Relaxed structures from a DFT study of Sb on Ga's site at the coherent twin boundary on (111) in GaSb (F-43m)

They can include metastable forms and reference structures, such as a clean host or a free molecule. Learned potentials proposed many of the starting structures, and made any amorphous part.

A guest at one site (Ga119Sb121), relaxed in r2SCAN:
240
Lattice="13.009 -7.5107 0 0 15.0215 0 0 0 35.4334" pbc="T T T"
Sb 10.819 -3.743 2.595
Sb 4.345 -0.006 2.63
Sb 8.674 0.001 2.628
Sb 2.17 3.763 2.63
Sb 6.528 3.767 2.596
Sb 10.844 3.753 2.628
Sb 0 7.509 2.628
Sb 4.34 7.509 2.628
Sb 8.674 7.511 2.628
Sb 13.004 7.505 2.631
Sb 2.17 11.237 2.594
Sb 6.505 11.264 2.628
Ga 8.673 -5.008 3.515
Ga 12.985 -4.992 3.455
Ga 6.514 -1.257 3.519
Ga 10.842 -1.251 3.514
Ga 4.364 2.518 3.454
Ga 8.676 2.503 3.515
Ga 2.17 6.266 3.519
Ga 6.508 6.259 3.515
Ga 10.836 6.254 3.519
Ga 0.002 10.012 3.515
Ga 4.339 10.011 3.514
Ga 2.171 13.737 3.454
Sb 12.802 -4.884 6.085
Sb 4.546 2.623 6.086
Sb 2.173 13.524 6.084
Sb 6.508 -1.253 6.175
Sb 10.82 -1.231 6.169
Sb 8.703 2.511 6.17
Sb 13.003 2.473 6.171
Sb 2.171 6.26 6.174
Sb 6.528 6.278 6.17
Sb 10.843 6.258 6.174
Sb 4.347 9.982 6.169
Sb 8.646 10.022 6.171
Ga 8.676 -2.504 7.068
Ga 12.984 -2.446 7.075
Sb 2.169 1.25 7.108
Ga 6.568 1.246 7.075
Ga 10.841 1.25 7.071
Ga 8.675 5.006 7.068
Ga 12.977 4.955 7.074
Ga 4.366 5.062 7.075
Ga 2.171 8.763 7.068
Ga 6.506 8.761 7.071
Ga 10.782 8.757 7.074
Ga 4.376 12.464 7.074
Sb 10.837 -6.258 9.744
Sb 8.676 -2.505 9.741
Sb 13.007 -2.499 9.744
Sb 6.513 1.252 9.744
Sb 10.843 1.251 9.745
Sb 4.343 5.011 9.744
Sb 8.674 5.006 9.741
Sb 2.171 8.763 9.741
Sb 6.507 8.761 9.745
Sb 0 12.511 9.743
Sb 4.34 12.511 9.743
Sb 2.172 1.252 10.086
Ga 8.67 -5.006 10.636
Ga 6.508 -1.255 10.632
Ga 10.838 -1.249 10.637
Ga 8.679 2.505 10.638
Ga 2.169 6.261 10.632
Ga 6.511 6.261 10.637
Ga 10.84 6.256 10.632
Ga 0.001 10.008 10.636
Ga 4.339 10.008 10.637
Ga 12.963 -4.98 10.687
Ga 4.387 2.531 10.688
Ga 2.17 13.714 10.686
Sb 8.673 -5.004 13.289
Sb 12.986 -4.993 13.325
Sb 6.507 -1.253 13.284
Sb 10.839 -1.252 13.289
Sb 4.364 2.518 13.326
Sb 8.678 2.507 13.29
Sb 2.171 6.259 13.283
Sb 6.512 6.258 13.29
Sb 10.844 6.259 13.283
Sb 0.005 10.009 13.289
Sb 4.337 10.01 13.289
Sb 2.171 13.74 13.324
Ga 10.823 -3.745 14.202
Ga 0.001 -0.001 14.169
Ga 4.34 -0.002 14.169
Ga 8.673 0.003 14.168
Ga 2.17 3.756 14.169
Ga 6.527 3.766 14.203
Ga 10.847 3.754 14.168
Ga 0 7.507 14.168
Ga 4.341 7.507 14.168
Ga 8.676 7.513 14.168
Ga 2.17 11.242 14.201
Ga 6.503 11.265 14.168
Sb 6.505 -3.755 16.823
Sb 10.832 -3.75 16.847
Sb 0.001 -0.002 16.824
Sb 4.34 -0.002 16.824
Sb 8.674 0 16.823
Sb 2.17 3.756 16.824
Sb 6.518 3.761 16.848
Sb 10.845 3.755 16.823
Sb 0.002 7.508 16.823
Sb 4.339 7.508 16.823
Sb 8.676 7.511 16.823
Sb 2.17 11.252 16.847
Ga 10.842 -6.26 17.71
Ga 4.338 -2.506 17.71
Ga 8.664 -2.499 17.719
Ga 2.17 1.251 17.704
Ga 6.507 1.251 17.71
Ga 10.843 1.251 17.705
Ga 0.001 5.007 17.71
Ga 4.339 5.007 17.71
Ga 8.685 5.012 17.719
Ga 2.17 8.75 17.719
Ga 6.506 8.761 17.705
Ga 0.001 12.516 17.71
Sb 10.843 -6.261 20.362
Sb 4.339 -2.505 20.362
Sb 8.669 -2.502 20.369
Sb 6.507 1.25 20.362
Sb 2.17 1.251 20.358
Sb 10.843 1.251 20.359
Sb 0.003 5.007 20.362
Sb 4.338 5.007 20.362
Sb 8.68 5.009 20.369
Sb 2.17 8.755 20.369
Sb 6.507 8.761 20.359
Sb 0.001 12.517 20.362
Ga 8.674 -5.009 21.243
Ga 2.17 -1.253 21.241
Ga 10.842 -1.253 21.242
Ga 0.001 2.502 21.241
Ga 4.338 2.502 21.241
Ga 8.675 2.502 21.242
Ga 6.506 6.258 21.242
Ga 0.001 10.012 21.243
Ga 4.338 10.012 21.242
Ga 6.503 -1.252 21.251
Ga 2.17 6.254 21.251
Ga 10.845 6.259 21.251
Sb 8.674 -5.009 23.894
Sb 2.17 -1.253 23.892
Sb 6.505 -1.252 23.9
Sb 10.843 -1.253 23.894
Sb 0.002 2.502 23.892
Sb 4.338 2.502 23.892
Sb 8.675 2.502 23.894
Sb 2.17 6.256 23.9
Sb 6.506 6.258 23.894
Sb 10.844 6.259 23.9
Sb 0.002 10.013 23.894
Sb 4.338 10.013 23.893
Ga 10.842 -3.757 24.78
Ga 0.004 0 24.78
Ga 4.335 0 24.78
Ga 8.675 -0.001 24.781
Ga 2.169 3.75 24.78
Ga 6.506 3.754 24.78
Ga 10.842 3.753 24.781
Ga 0 7.51 24.781
Ga 4.338 7.51 24.781
Ga 8.673 7.509 24.781
Ga 2.169 11.265 24.78
Ga 6.506 11.264 24.781
Sb 6.507 -3.757 27.45
Sb 0.005 0.001 27.449
Sb 4.336 0.001 27.449
Sb 8.676 -0.001 27.45
Sb 2.17 3.751 27.449
Sb 10.843 3.754 27.45
Sb 0.002 7.51 27.45
Sb 4.339 7.51 27.45
Sb 8.674 7.51 27.45
Sb 10.843 -3.756 27.451
Sb 6.507 3.754 27.451
Sb 2.171 11.265 27.451
Ga 8.676 -5.008 28.336
Ga 2.171 -1.252 28.338
Ga 6.505 -1.251 28.329
Ga 10.844 -1.252 28.337
Ga 0.003 2.503 28.338
Ga 4.339 2.503 28.338
Ga 8.676 2.502 28.336
Ga 2.171 6.255 28.329
Ga 6.507 6.259 28.336
Ga 10.846 6.26 28.329
Ga 0.002 10.014 28.336
Ga 4.34 10.014 28.337
Sb 8.674 -5.008 30.986
Sb 2.169 -1.253 30.989
Sb 6.501 -1.251 30.976
Sb 10.842 -1.253 30.986
Sb 0.001 2.502 30.989
Sb 4.338 2.502 30.988
Sb 8.675 2.502 30.986
Sb 2.17 6.252 30.976
Sb 6.506 6.258 30.986
Sb 10.847 6.26 30.977
Sb 0.001 10.012 30.986
Sb 4.338 10.012 30.986
Ga 10.843 -6.261 31.867
Ga 4.339 -2.504 31.867
Ga 8.667 -2.501 31.856
Ga 6.507 1.25 31.867
Ga 2.17 1.251 31.872
Ga 10.843 1.251 31.869
Ga 0.003 5.007 31.867
Ga 4.337 5.007 31.867
Ga 8.682 5.01 31.857
Ga 2.17 8.753 31.856
Ga 6.506 8.761 31.869
Ga 0.001 12.517 31.867
Sb 10.842 -6.259 34.52
Sb 8.661 -2.497 34.506
Sb 2.17 1.25 34.528
Sb 6.506 1.252 34.52
Sb 10.843 1.251 34.524
Sb 0 5.006 34.52
Sb 4.339 5.005 34.52
Sb 8.687 5.014 34.507
Sb 2.17 8.745 34.506
Sb 6.506 8.761 34.524
Sb 0.003 12.516 34.52
Sb 4.337 12.516 34.52
Ga 6.504 -3.755 35.405
Ga 10.826 -3.747 35.38
Ga 4.34 -0.002 35.406
Ga 8.673 0.001 35.405
Ga 2.17 3.756 35.406
Ga 6.523 3.764 35.38
Ga 10.845 3.755 35.405
Ga 0.002 7.507 35.405
Ga 4.339 7.507 35.405
Ga 8.677 7.511 35.405
Ga 2.17 11.245 35.379
Ga 0 15.02 35.407

A guest at one site (Ga119Sb121), relaxed in r2SCAN:
240
Lattice="13.009 -7.5107 0 0 15.0215 0 0 0 35.4334" pbc="T T T"
Sb 10.833 -3.749 2.624
Sb 0 0.002 2.631
Sb 4.335 0.008 2.637
Sb 8.67 0.002 2.631
Sb 13 0.005 2.623
Sb 2.172 3.754 2.637
Sb 6.498 3.754 2.637
Sb 10.846 3.762 2.624
Sb 4.335 7.511 2.631
Sb 8.679 7.516 2.623
Sb 2.168 11.259 2.624
Sb 6.503 11.259 2.623
Ga 8.672 -5.006 3.515
Ga 13.001 -4.998 3.499
Ga 6.501 -1.261 3.499
Ga 10.838 -1.249 3.517
Ga 8.68 2.512 3.499
Ga 2.157 6.264 3.499
Ga 6.514 6.264 3.499
Ga 10.842 6.262 3.517
Ga -0.001 10.016 3.515
Ga 4.336 10.013 3.517
Ga 2.17 13.761 3.499
Ga 4.336 2.505 3.552
Sb 12.989 -4.997 6.149
Sb 6.504 -1.272 6.148
Sb 8.689 2.514 6.148
Sb 2.148 6.272 6.148
Sb 6.52 6.271 6.148
Sb 2.166 13.751 6.149
Sb 8.67 -5.006 6.168
Sb 10.834 -1.248 6.172
Sb 4.335 2.505 6.218
Sb 13.006 2.505 6.168
Sb 10.844 6.263 6.172
Sb 4.335 10.01 6.172
Ga 2.126 1.23 7.004
Ga 6.545 1.228 7.004
Ga 4.334 5.059 7.004
Ga 10.837 -6.255 7.06
Ga 8.671 -2.506 7.06
Ga 13.004 -2.5 7.054
Ga 10.841 1.256 7.061
Ga 8.674 5.01 7.053
Ga 2.163 8.766 7.06
Ga 6.506 8.764 7.061
Ga 0 12.516 7.06
Ga 4.335 12.516 7.054
Sb 1.915 1.108 9.635
Sb 6.76 1.1 9.634
Sb 4.331 5.307 9.633
Sb 8.692 -2.528 9.73
Sb 13.002 -2.501 9.729
Sb 10.87 1.248 9.733
Sb 8.673 5.01 9.728
Sb 12.986 4.985 9.731
Sb 2.154 8.795 9.73
Sb 6.514 8.793 9.733
Sb 10.809 8.758 9.731
Sb 4.333 12.514 9.729
Ga 8.672 -5.006 10.629
Ga 12.937 -4.994 10.636
Ga 6.526 -1.322 10.636
Ga 10.833 -1.248 10.622
Sb 4.338 2.506 10.567
Ga 8.74 2.516 10.635
Ga 2.116 6.317 10.635
Ga 6.547 6.314 10.635
Ga 10.841 6.261 10.622
Ga -0.001 10.017 10.629
Ga 4.333 10.01 10.622
Ga 2.141 13.704 10.636
Sb 8.671 -5.007 13.284
Sb 12.999 -5.009 13.285
Sb 6.509 -1.256 13.285
Sb 10.843 -1.254 13.277
Sb 8.677 2.502 13.285
Sb 13.007 2.505 13.284
Sb 2.165 6.268 13.285
Sb 6.503 6.267 13.284
Sb 10.835 6.258 13.277
Sb 4.334 10.02 13.277
Sb 2.16 13.766 13.285
Sb 4.333 2.503 13.495
Ga 10.833 -3.754 14.173
Ga 4.334 -0.044 14.204
Ga 8.678 -0.003 14.168
Ga 13.003 0.004 14.173
Ga 2.128 3.778 14.204
Ga 6.538 3.777 14.203
Ga 10.842 3.758 14.173
Ga 4.334 7.52 14.168
Ga 8.673 7.514 14.173
Ga 12.999 7.507 14.169
Ga 2.164 11.262 14.173
Ga 6.503 11.262 14.173
Sb 10.837 -3.753 16.828
Sb 4.334 -0.018 16.849
Sb 8.672 0 16.823
Sb 13.004 0.001 16.827
Sb 2.15 3.765 16.849
Sb 6.518 3.765 16.849
Sb 10.84 3.758 16.827
Sb 4.334 7.513 16.823
Sb 8.673 7.511 16.827
Sb 13.005 7.51 16.823
Sb 2.167 11.264 16.828
Sb 6.502 11.264 16.827
Ga 10.838 -6.257 17.709
Ga 8.668 -2.504 17.71
Ga 12.994 -2.495 17.73
Ga 2.163 1.251 17.708
Ga 6.504 1.251 17.708
Ga 10.838 1.254 17.709
Ga 4.334 5.01 17.708
Ga 8.683 5.015 17.73
Ga 2.164 8.762 17.71
Ga 6.503 8.762 17.709
Ga -0.001 12.517 17.709
Ga 4.334 12.503 17.73
Sb 10.839 -6.258 20.364
Sb 8.67 -2.503 20.364
Sb 13 -2.499 20.379
Sb 2.165 1.252 20.363
Sb 6.503 1.252 20.362
Sb 10.838 1.253 20.364
Sb 4.334 5.009 20.362
Sb 8.677 5.011 20.378
Sb 13.007 5.008 20.364
Sb 2.166 8.762 20.364
Sb 6.502 8.762 20.364
Sb 4.334 12.511 20.379
Ga 8.67 -5.007 21.246
Ga 13.005 -5.007 21.249
Ga 6.502 -1.252 21.249
Ga 4.334 2.504 21.243
Ga 8.671 2.504 21.249
Ga 13.006 2.504 21.246
Ga 2.165 6.26 21.249
Ga 6.502 6.26 21.248
Ga 2.165 13.769 21.248
Ga 10.832 -1.248 21.255
Ga 10.844 6.263 21.255
Ga 4.334 10.008 21.255
Sb 8.671 -5.006 23.898
Sb 13.007 -5.007 23.9
Sb 2.165 -1.251 23.9
Sb 6.503 -1.251 23.9
Sb 10.836 -1.249 23.904
Sb 4.334 2.504 23.895
Sb 8.671 2.503 23.9
Sb 13.007 2.504 23.898
Sb 2.167 6.26 23.9
Sb 6.502 6.26 23.9
Sb 10.842 6.261 23.904
Sb 4.334 10.011 23.905
Ga 6.502 -3.755 24.786
Ga 10.838 -3.755 24.786
Ga -0.001 0.001 24.792
Ga 4.334 0.001 24.784
Ga 8.668 0.001 24.792
Ga 13.006 0.001 24.786
Ga 2.166 3.756 24.784
Ga 6.502 3.756 24.784
Ga 10.838 3.756 24.786
Ga 4.334 7.509 24.792
Ga 8.67 7.511 24.786
Ga 2.165 11.266 24.786
Sb 6.504 -3.754 27.457
Sb 10.84 -3.755 27.457
Sb -0.001 0.001 27.461
Sb 4.335 0.002 27.455
Sb 8.671 0.001 27.461
Sb 2.168 3.756 27.455
Sb 6.503 3.756 27.455
Sb 10.84 3.756 27.457
Sb -0.001 7.512 27.457
Sb 4.335 7.511 27.461
Sb 8.671 7.512 27.457
Sb 2.167 11.268 27.457
Ga 8.672 -5.006 28.343
Ga 2.169 -1.25 28.343
Ga 6.503 -1.25 28.343
Ga 10.841 -1.251 28.343
Ga 0 2.506 28.343
Ga 4.336 2.505 28.343
Ga 8.671 2.506 28.343
Ga 2.167 6.259 28.343
Ga 6.505 6.259 28.343
Ga 10.84 6.26 28.343
Ga 0 10.016 28.343
Ga 4.336 10.017 28.343
Sb 8.671 -5.006 30.993
Sb 2.168 -1.25 30.993
Sb 6.502 -1.25 30.993
Sb 10.84 -1.251 30.994
Sb 0 2.505 30.993
Sb 4.335 2.504 30.994
Sb 8.67 2.505 30.993
Sb 13.007 2.504 30.993
Sb 2.166 6.258 30.993
Sb 6.503 6.258 30.993
Sb 10.838 6.259 30.994
Sb 4.335 10.016 30.993
Ga 10.841 -6.257 31.872
Ga 4.335 -2.502 31.878
Ga 8.671 -2.502 31.872
Ga 2.167 1.253 31.876
Ga 6.503 1.253 31.876
Ga 10.839 1.253 31.872
Ga 0 5.008 31.878
Ga 4.335 5.008 31.876
Ga 8.671 5.008 31.878
Ga 2.167 8.763 31.872
Ga 6.503 8.762 31.872
Ga 0 12.52 31.872
Sb 10.842 -6.256 34.524
Sb 4.335 -2.501 34.531
Sb 8.669 -2.501 34.525
Sb 2.167 1.253 34.529
Sb 6.503 1.253 34.529
Sb 10.837 1.254 34.524
Sb 0 5.008 34.531
Sb 4.335 5.008 34.529
Sb 8.67 5.007 34.531
Sb 2.167 8.761 34.524
Sb 6.503 8.761 34.524
Sb 0.001 12.52 34.525
Ga 10.837 -3.752 35.406
Ga -0.001 0.001 35.411
Ga 4.336 0.005 35.416
Ga 8.672 0.001 35.411
Ga 13.005 0.003 35.405
Ga 2.17 3.755 35.416
Ga 6.501 3.755 35.416
Ga 10.843 3.759 35.405
Ga 4.336 7.512 35.411
Ga 8.676 7.514 35.405
Ga 2.168 11.264 35.406
Ga 6.504 11.264 35.405

A guest at one site (Ga119Sb121), relaxed in r2SCAN:
240
Lattice="13.009 -7.5107 0 0 15.0215 0 0 0 35.4334" pbc="T T T"
Sb 4.337 -0.271 2.534
Sb 1.934 3.891 2.534
Sb 6.734 3.888 2.535
Sb 10.81 -3.748 2.634
Sb 8.675 -0.003 2.636
Sb 12.985 0.021 2.633
Sb 10.867 3.763 2.634
Sb 4.335 7.514 2.636
Sb 8.692 7.53 2.634
Sb 13.005 7.508 2.636
Sb 2.159 11.236 2.634
Sb 6.511 11.235 2.633
Ga 12.944 -5.016 3.532
Ga 6.544 -1.305 3.532
Ga 10.842 -1.254 3.527
Sb 4.334 2.502 3.507
Ga 8.734 2.494 3.533
Ga 13.006 2.502 3.524
Ga 2.142 6.32 3.533
Ga 6.528 6.317 3.533
Ga 10.838 6.257 3.528
Ga 4.335 10.017 3.527
Ga 8.67 10.012 3.524
Ga 2.128 13.717 3.532
Sb 8.672 -5.008 6.18
Sb 13.007 -5.003 6.186
Sb 6.5 -1.257 6.186
Sb 10.837 -1.25 6.183
Sb 8.674 2.508 6.187
Sb 2.162 6.258 6.186
Sb 6.509 6.258 6.187
Sb 10.843 6.26 6.183
Sb -0.001 10.014 6.18
Sb 4.336 10.01 6.183
Sb 2.171 13.766 6.186
Sb 4.338 2.504 6.44
Ga 10.839 -6.257 7.074
Ga 8.672 -2.507 7.074
Ga 13.003 -2.5 7.081
Ga 2.131 1.23 7.125
Ga 6.544 1.229 7.127
Ga 10.843 1.254 7.075
Ga 8.678 5.01 7.081
Ga 4.336 5.053 7.127
Ga 2.165 8.764 7.074
Ga 6.508 8.763 7.075
Ga 0.001 12.516 7.074
Ga 4.336 12.511 7.081
Sb 8.673 -2.506 9.746
Sb 10.842 1.251 9.747
Sb 13.006 5.004 9.747
Sb 2.166 8.764 9.746
Sb 6.504 8.764 9.747
Sb 10.837 8.762 9.747
Sb 4.335 -2.503 9.754
Sb 2.146 1.239 9.784
Sb 6.524 1.239 9.786
Sb 0 5.006 9.754
Sb 4.335 5.031 9.786
Sb 8.67 5.005 9.755
Ga 10.839 -1.253 10.635
Ga 4.334 2.502 10.624
Ga 13.007 2.502 10.635
Ga 10.839 6.258 10.635
Ga 4.334 10.013 10.635
Ga 8.671 10.013 10.635
Ga 12.994 -5.006 10.654
Ga 6.507 -1.266 10.654
Ga 8.685 2.505 10.655
Ga 2.157 6.268 10.654
Ga 6.512 6.269 10.655
Ga 2.162 13.756 10.654
Sb 8.672 -5.008 13.286
Sb 13.003 -5.004 13.299
Sb 6.503 -1.259 13.3
Sb 10.839 -1.252 13.287
Sb 4.335 2.503 13.281
Sb 8.677 2.507 13.3
Sb 2.161 6.261 13.299
Sb 6.509 6.261 13.3
Sb 10.841 6.259 13.286
Sb -0.001 10.014 13.286
Sb 4.335 10.013 13.287
Sb 2.168 13.763 13.299
Ga 10.834 -3.753 14.176
Ga 4.335 0.001 14.17
Ga 8.671 -0.001 14.171
Ga 13.002 0.002 14.176
Ga 2.168 3.753 14.17
Ga 6.501 3.753 14.17
Ga 10.845 3.758 14.176
Ga 4.335 7.51 14.171
Ga 8.677 7.513 14.176
Ga 13.007 7.51 14.171
Ga 2.166 11.259 14.176
Ga 6.503 11.259 14.176
Sb 10.836 -3.755 16.827
Sb 4.335 0 16.823
Sb 8.671 -0.001 16.824
Sb 13.005 0.001 16.827
Sb 2.167 3.754 16.823
Sb 6.502 3.754 16.823
Sb 10.842 3.756 16.827
Sb 4.335 7.51 16.824
Sb 8.674 7.512 16.827
Sb 13.007 7.51 16.824
Sb 2.166 11.262 16.827
Sb 6.503 11.262 16.827
Ga 10.84 -6.259 17.709
Ga 8.669 -2.504 17.708
Ga 13.006 -2.505 17.703
Ga 2.166 1.251 17.705
Ga 6.502 1.25 17.705
Ga 10.837 1.252 17.708
Ga 4.334 5.006 17.705
Ga 8.671 5.006 17.703
Ga 2.166 8.759 17.708
Ga 6.503 8.759 17.708
Ga 0 12.518 17.709
Ga 4.334 12.516 17.703
Sb 8.67 -2.504 20.36
Sb 13.006 -2.505 20.355
Sb 2.166 1.25 20.358
Sb 6.502 1.251 20.358
Sb 10.838 1.251 20.36
Sb 4.334 5.006 20.358
Sb 8.671 5.006 20.355
Sb 2.166 8.76 20.36
Sb 6.502 8.76 20.36
Sb 10.84 8.762 20.36
Sb -0.001 12.517 20.36
Sb 4.334 12.516 20.355
Ga 13.007 -5.007 21.239
Ga 6.5 -1.254 21.239
Ga 10.839 -1.254 21.239
Ga 4.334 2.502 21.239
Ga 8.669 2.504 21.238
Ga 13.006 2.502 21.239
Ga 2.164 6.256 21.239
Ga 6.503 6.256 21.238
Ga 10.838 6.257 21.239
Ga 4.334 10.013 21.239
Ga 8.67 10.013 21.239
Ga 2.167 13.768 21.239
Sb 13.007 -5.006 23.888
Sb 6.5 -1.254 23.888
Sb 10.839 -1.253 23.89
Sb 4.334 2.502 23.89
Sb 8.67 2.505 23.888
Sb 13.007 2.502 23.89
Sb 2.164 6.256 23.888
Sb 6.504 6.256 23.888
Sb 10.838 6.257 23.89
Sb 4.334 10.013 23.89
Sb 8.67 10.013 23.89
Sb 2.168 13.768 23.888
Ga 10.838 -3.758 24.776
Ga -0.001 -0.001 24.768
Ga 4.333 -0.001 24.778
Ga 8.667 0 24.767
Ga 13.006 -0.001 24.776
Ga 2.166 3.753 24.778
Ga 6.501 3.753 24.778
Ga 10.838 3.753 24.776
Ga 4.334 7.506 24.767
Ga 8.669 7.509 24.776
Ga 2.165 11.264 24.776
Ga 6.502 11.264 24.776
Sb 10.839 -3.756 27.446
Sb 0.004 0.002 27.435
Sb 4.335 -0.001 27.449
Sb 8.666 0.002 27.435
Sb 13.007 -0.001 27.446
Sb 2.167 3.754 27.449
Sb 6.503 3.754 27.448
Sb 10.84 3.754 27.446
Sb 4.335 7.503 27.435
Sb 8.672 7.51 27.446
Sb 2.166 11.264 27.446
Sb 6.503 11.264 27.446
Ga 8.672 -5.008 28.334
Ga 6.505 -1.252 28.33
Ga 10.832 -1.248 28.32
Ga -0.001 2.502 28.331
Ga 4.335 2.503 28.336
Ga 8.672 2.502 28.33
Ga 2.168 6.259 28.33
Ga 6.503 6.259 28.33
Ga 10.848 6.263 28.32
Ga -0.001 10.013 28.334
Ga 4.335 10.004 28.32
Ga 2.166 13.769 28.331
Sb 13.006 -5.007 30.98
Sb 6.502 -1.255 30.98
Sb 10.824 -1.245 30.966
Sb 4.334 2.502 30.989
Sb 8.671 2.504 30.98
Sb 13.007 2.502 30.986
Sb 2.164 6.258 30.98
Sb 6.504 6.257 30.98
Sb 10.853 6.266 30.967
Sb 4.334 9.996 30.966
Sb 8.671 10.013 30.986
Sb 2.167 13.767 30.98
Ga 12.989 -2.494 31.837
Ga 8.689 5.016 31.838
Ga 4.335 12.496 31.837
Ga 10.841 -6.259 31.866
Ga 8.669 -2.504 31.866
Ga 2.164 1.249 31.866
Ga 6.505 1.249 31.865
Ga 10.837 1.252 31.866
Ga 4.335 5.009 31.865
Ga 2.166 8.759 31.866
Ga 6.503 8.759 31.866
Ga 0.001 12.518 31.866
Sb 10.838 -6.259 34.523
Sb 8.67 -2.506 34.523
Sb 12.982 -2.491 34.484
Sb 2.16 1.247 34.523
Sb 6.509 1.246 34.522
Sb 10.839 1.252 34.523
Sb 4.334 5.014 34.522
Sb 8.693 5.019 34.485
Sb 2.164 8.761 34.523
Sb 6.504 8.761 34.523
Sb -0.001 12.515 34.523
Sb 4.334 12.488 34.484
Ga 4.335 -0.036 35.343
Ga 2.137 3.772 35.343
Ga 6.53 3.77 35.344
Ga 10.839 -3.756 35.41
Ga 8.678 -0.005 35.412
Ga 13.007 -0.001 35.409
Ga 10.839 3.755 35.41
Ga 4.335 7.517 35.412
Ga 8.672 7.509 35.41
Ga 13.002 7.506 35.412
Ga 2.167 11.265 35.41
Ga 6.503 11.264 35.409
